Relaxed structures: P63/mmc Mg(10-10) on P6/mmm YCu5(10-10)

5 cells of Mg(10-10) on 4 of YCu5(10-10), with [2-42-3] along [0001]; the film is strained by −0.1% and −2.5% in the plane and +0.8% along its normal. The learned potential PET-MAD placed the film on the substrate, for up to three pairs of terminations. DFT then relaxed up to 6 Å on each side of the interface, with the rest of the substrate held and the rest of the film rigid, and the same atoms of each slab alone.

The interface (Cu60Mg50Y12), relaxed in r2SCAN+rVV10:
122
Lattice="-8.0203 0 0 -4.0101 -9.9897 0 0 0 38.4" pbc="T T F"
Y -8.022 -7.493 6.988
Y -4.012 -7.493 6.988
Cu -6.019 -4.996 6.973
Cu -2.009 -4.996 6.973
Y -8.022 -2.498 6.988
Y -4.012 -2.498 6.988
Cu -6.019 -0.001 6.973
Cu -2.009 -0.001 6.973
Cu -8.024 -4.995 8.361
Cu -4.014 -4.995 8.361
Cu -4.014 0 8.361
Cu -0.004 0 8.361
Cu -10.028 -8.735 9.061
Cu -6.018 -8.735 9.061
Cu -10.027 -6.253 9.061
Cu -6.017 -6.253 9.061
Cu -6.018 -3.74 9.061
Cu -2.008 -3.74 9.061
Cu -6.017 -1.258 9.061
Cu -2.007 -1.258 9.061
Cu -8.022 -7.492 9.787
Cu -4.012 -7.492 9.787
Cu -8.022 -2.497 9.787
Cu -4.012 -2.497 9.787
Y -8.02 -9.987 11.215
Y -4.01 -9.987 11.215
Cu -10.027 -7.493 11.216
Cu -6.016 -7.493 11.216
Y -8.02 -4.992 11.215
Y -4.01 -4.992 11.215
Cu -6.016 -2.498 11.216
Cu -2.006 -2.498 11.216
Cu -8.02 -7.492 12.631
Cu -4.01 -7.492 12.631
Cu -8.02 -2.497 12.631
Cu -4.01 -2.497 12.631
Cu -10.025 -8.741 13.352
Cu -6.015 -8.741 13.352
Cu -10.025 -6.244 13.352
Cu -6.015 -6.244 13.352
Cu -6.015 -3.746 13.352
Cu -2.005 -3.746 13.352
Cu -6.015 -1.249 13.352
Cu -2.005 -1.249 13.352
Cu -8.027 -5.011 14.023
Cu -8.023 -9.983 14.05
Cu -4.006 -5.001 14.114
Cu -8.014 -0.046 14.102
Cu -6.051 -9.976 15.473
Y -8.042 -7.486 15.503
Y -3.942 -7.534 15.506
Cu -9.963 -4.991 15.543
Cu -6.076 -4.928 15.484
Y -4.014 -2.482 15.504
Cu -5.963 -0.024 15.504
Y -8.041 -2.6 15.557
Cu -8.001 -0.066 16.829
Cu -4.017 -4.999 16.907
Cu -4.004 -0.009 17.05
Cu -5.967 -6.401 17.327
Cu -8.029 -5.06 17.306
Cu -1.973 -1.285 17.533
Cu -5.892 -8.8 17.646
Cu -6.09 -1.326 17.647
Cu -10.08 -8.732 17.651
Cu -10.066 -6.266 17.666
Cu -2.053 -3.723 17.72
Cu -6.004 -3.835 17.767
Cu -7.915 -7.661 18.277
Cu -4.087 -2.451 18.329
Cu -4.069 -7.402 18.517
Cu -8.047 -2.569 18.469
Mg -7.773 -0.002 19.44
Mg -3.769 -4.793 19.539
Mg -4.75 -0.157 19.625
Mg -6.524 -5.902 19.707
Mg -9.658 -7.313 20.022
Mg -2.255 -1.867 19.99
Mg -6.371 -8.859 20.328
Mg -8.884 -4.395 20.308
Mg -6.096 -2.75 20.34
Mg -4.198 -7.271 21.094
Mg -0.508 -1.255 22.281
Mg -10.23 -9.245 22.372
Mg -7.765 -7.129 22.394
Mg -3.056 -3.301 22.416
Mg -5.483 -5.07 22.491
Mg -3.384 -0.268 23.07
Mg -2.571 -6.224 23.34
Mg -8.217 -4.159 23.386
Mg -5.789 -2.153 23.447
Mg -5.087 -8.289 23.554
Mg -9.018 -8.196 25.248
Mg -6.612 -6.198 25.248
Mg -4.206 -4.2 25.248
Mg -1.8 -2.202 25.248
Mg -7.414 -0.204 25.248
Mg -6.211 -9.195 26.162
Mg -3.805 -7.197 26.162
Mg -9.419 -5.199 26.162
Mg -7.013 -3.201 26.162
Mg -4.607 -1.203 26.162
Mg -10.22 -9.195 28.012
Mg -7.814 -7.197 28.012
Mg -5.408 -5.199 28.012
Mg -3.002 -3.201 28.012
Mg -0.595 -1.203 28.012
Mg -5.008 -8.197 28.892
Mg -2.602 -6.199 28.892
Mg -8.216 -4.201 28.892
Mg -5.81 -2.203 28.892
Mg -3.404 -0.205 28.892
Mg -9.018 -8.2 30.798
Mg -6.612 -6.202 30.798
Mg -4.206 -4.204 30.798
Mg -1.8 -2.206 30.798
Mg -7.414 -0.208 30.798
Mg -6.21 -9.198 31.606
Mg -3.804 -7.2 31.606
Mg -9.418 -5.202 31.606
Mg -7.012 -3.204 31.606
Mg -4.606 -1.206 31.606

The strained slab of P63/mmc Mg(10-10) alone (Mg50), relaxed in r2SCAN+rVV10:
50
Lattice="-8.0203 0 0 -4.0101 -9.9897 0 0 0 25.6" pbc="T T F"
Mg -8.993 -8.219 6.832
Mg -6.587 -6.221 6.832
Mg -4.18 -4.223 6.832
Mg -1.774 -2.225 6.832
Mg -7.389 -0.227 6.832
Mg -6.186 -9.218 7.651
Mg -3.78 -7.22 7.651
Mg -9.394 -5.222 7.651
Mg -6.988 -3.224 7.651
Mg -4.582 -1.226 7.651
Mg -10.197 -9.217 9.599
Mg -7.79 -7.22 9.599
Mg -5.384 -5.222 9.599
Mg -2.978 -3.224 9.599
Mg -0.572 -1.226 9.599
Mg -4.984 -8.218 10.487
Mg -2.578 -6.22 10.487
Mg -8.192 -4.222 10.487
Mg -5.786 -2.224 10.487
Mg -3.379 -0.226 10.487
Mg -8.995 -8.219 12.342
Mg -6.589 -6.221 12.342
Mg -4.183 -4.223 12.342
Mg -1.777 -2.225 12.342
Mg -7.391 -0.227 12.342
Mg -6.188 -9.218 13.257
Mg -3.782 -7.22 13.257
Mg -9.396 -5.222 13.257
Mg -6.99 -3.224 13.257
Mg -4.584 -1.226 13.257
Mg -10.197 -9.217 15.106
Mg -7.791 -7.219 15.106
Mg -5.385 -5.221 15.106
Mg -2.979 -3.223 15.106
Mg -0.573 -1.226 15.106
Mg -4.986 -8.22 15.986
Mg -2.579 -6.222 15.986
Mg -8.194 -4.224 15.986
Mg -5.788 -2.226 15.986
Mg -3.381 -0.228 15.986
Mg -8.996 -8.223 17.893
Mg -6.59 -6.225 17.893
Mg -4.184 -4.227 17.893
Mg -1.778 -2.229 17.893
Mg -7.392 -0.231 17.893
Mg -6.188 -9.221 18.7
Mg -3.782 -7.223 18.7
Mg -9.396 -5.225 18.7
Mg -6.99 -3.227 18.7
Mg -4.584 -1.229 18.7

The interface (Cu60Mg50Y12), relaxed in r2SCAN+rVV10:
122
Lattice="-8.0203 0 0 -4.0101 -9.9897 0 0 0 38.4" pbc="T T F"
Cu -8.025 -4.995 6.571
Cu -4.015 -4.995 6.571
Cu -4.015 0 6.571
Cu -0.005 0 6.571
Cu -10.029 -8.786 7.261
Cu -6.019 -8.786 7.261
Cu -10.03 -6.197 7.261
Cu -6.02 -6.197 7.261
Cu -6.019 -3.791 7.261
Cu -2.009 -3.791 7.261
Cu -6.02 -1.202 7.261
Cu -2.009 -1.202 7.261
Cu -8.024 -7.491 7.746
Cu -4.014 -7.491 7.746
Cu -8.024 -2.497 7.746
Cu -4.014 -2.497 7.746
Y -8.027 -9.988 9.29
Y -4.017 -9.988 9.29
Cu -10.027 -7.491 9.322
Cu -6.017 -7.491 9.322
Y -8.027 -4.993 9.29
Y -4.017 -4.993 9.29
Cu -6.017 -2.496 9.322
Cu -2.007 -2.496 9.322
Cu -8.02 -7.492 10.76
Cu -4.01 -7.492 10.76
Cu -8.02 -2.497 10.76
Cu -4.01 -2.497 10.76
Cu -10.025 -8.741 11.453
Cu -6.015 -8.741 11.453
Cu -10.025 -6.244 11.453
Cu -6.015 -6.244 11.453
Cu -6.015 -3.746 11.453
Cu -2.005 -3.746 11.453
Cu -6.015 -1.249 11.453
Cu -2.005 -1.249 11.453
Cu -8.02 -4.995 12.174
Cu -4.01 -4.995 12.174
Cu -4.01 0 12.174
Cu 0 0 12.174
Cu -6.043 -9.989 13.623
Y -8.022 -7.513 13.592
Y -4.008 -7.479 13.579
Cu -5.995 -4.989 13.607
Cu -2.021 -4.974 13.6
Y -8.019 -2.497 13.564
Y -4.004 -2.488 13.645
Cu -5.993 -0.025 13.61
Cu -8.019 -4.992 14.938
Cu -0.005 -0.007 14.941
Cu -4.01 -4.991 15.047
Cu -8.019 -9.984 15.094
Cu -10.04 -8.762 15.741
Cu -10.023 -6.237 15.736
Cu -6.037 -8.737 15.824
Cu -6.012 -6.226 15.785
Cu -5.998 -3.759 15.794
Cu -2.021 -3.728 15.797
Cu -5.971 -1.265 15.83
Cu -2.017 -1.224 15.82
Cu -8.023 -7.47 16.449
Cu -4.043 -7.518 16.414
Cu -8.004 -2.476 16.366
Cu -3.994 -2.513 16.61
Y -8.077 -4.885 17.666
Y -7.985 -0.05 17.668
Cu -10.036 -7.53 17.867
Y -3.845 -5.165 17.87
Y -8.097 -9.886 17.957
Cu -6.096 -7.348 18.035
Cu -6.008 -2.643 18.048
Cu -1.935 -2.43 18.04
Mg -3.909 -2.632 19.9
Mg -8.527 -6.917 19.987
Mg -10.952 -8.526 20.159
Mg -6.145 -4.72 20.155
Mg -1.633 -0.702 20.222
Mg -6.712 -1.652 20.546
Mg -9.094 -3.699 20.643
Mg -5.764 -7.714 20.717
Mg -3.34 -5.643 21.116
Mg -8.317 -9.743 21.244
Mg -4.208 -9.693 22.781
Mg -7.471 -5.706 22.755
Mg -5.038 -3.643 22.812
Mg -9.838 -7.675 22.917
Mg -2.638 -1.758 22.874
Mg -7.844 -2.706 23.633
Mg -4.653 -6.678 23.738
Mg -7.005 -8.698 23.774
Mg -2.216 -4.686 23.798
Mg -5.468 -0.713 23.824
Mg -11.053 -8.69 25.631
Mg -8.646 -6.692 25.631
Mg -6.24 -4.694 25.631
Mg -3.834 -2.696 25.631
Mg -1.428 -0.699 25.631
Mg -8.245 -9.689 26.545
Mg -5.839 -7.691 26.545
Mg -3.433 -5.693 26.545
Mg -9.047 -3.695 26.545
Mg -6.641 -1.698 26.545
Mg -4.234 -9.689 28.395
Mg -9.848 -7.691 28.395
Mg -7.442 -5.693 28.395
Mg -5.036 -3.695 28.395
Mg -2.63 -1.697 28.395
Mg -7.043 -8.691 29.274
Mg -4.637 -6.693 29.274
Mg -2.231 -4.696 29.274
Mg -7.845 -2.698 29.274
Mg -5.439 -0.7 29.274
Mg -11.053 -8.694 31.181
Mg -8.647 -6.696 31.181
Mg -6.241 -4.699 31.181
Mg -3.835 -2.701 31.181
Mg -1.429 -0.703 31.181
Mg -8.245 -9.692 31.989
Mg -5.839 -7.694 31.989
Mg -3.433 -5.696 31.989
Mg -9.047 -3.698 31.989
Mg -6.641 -1.7 31.989
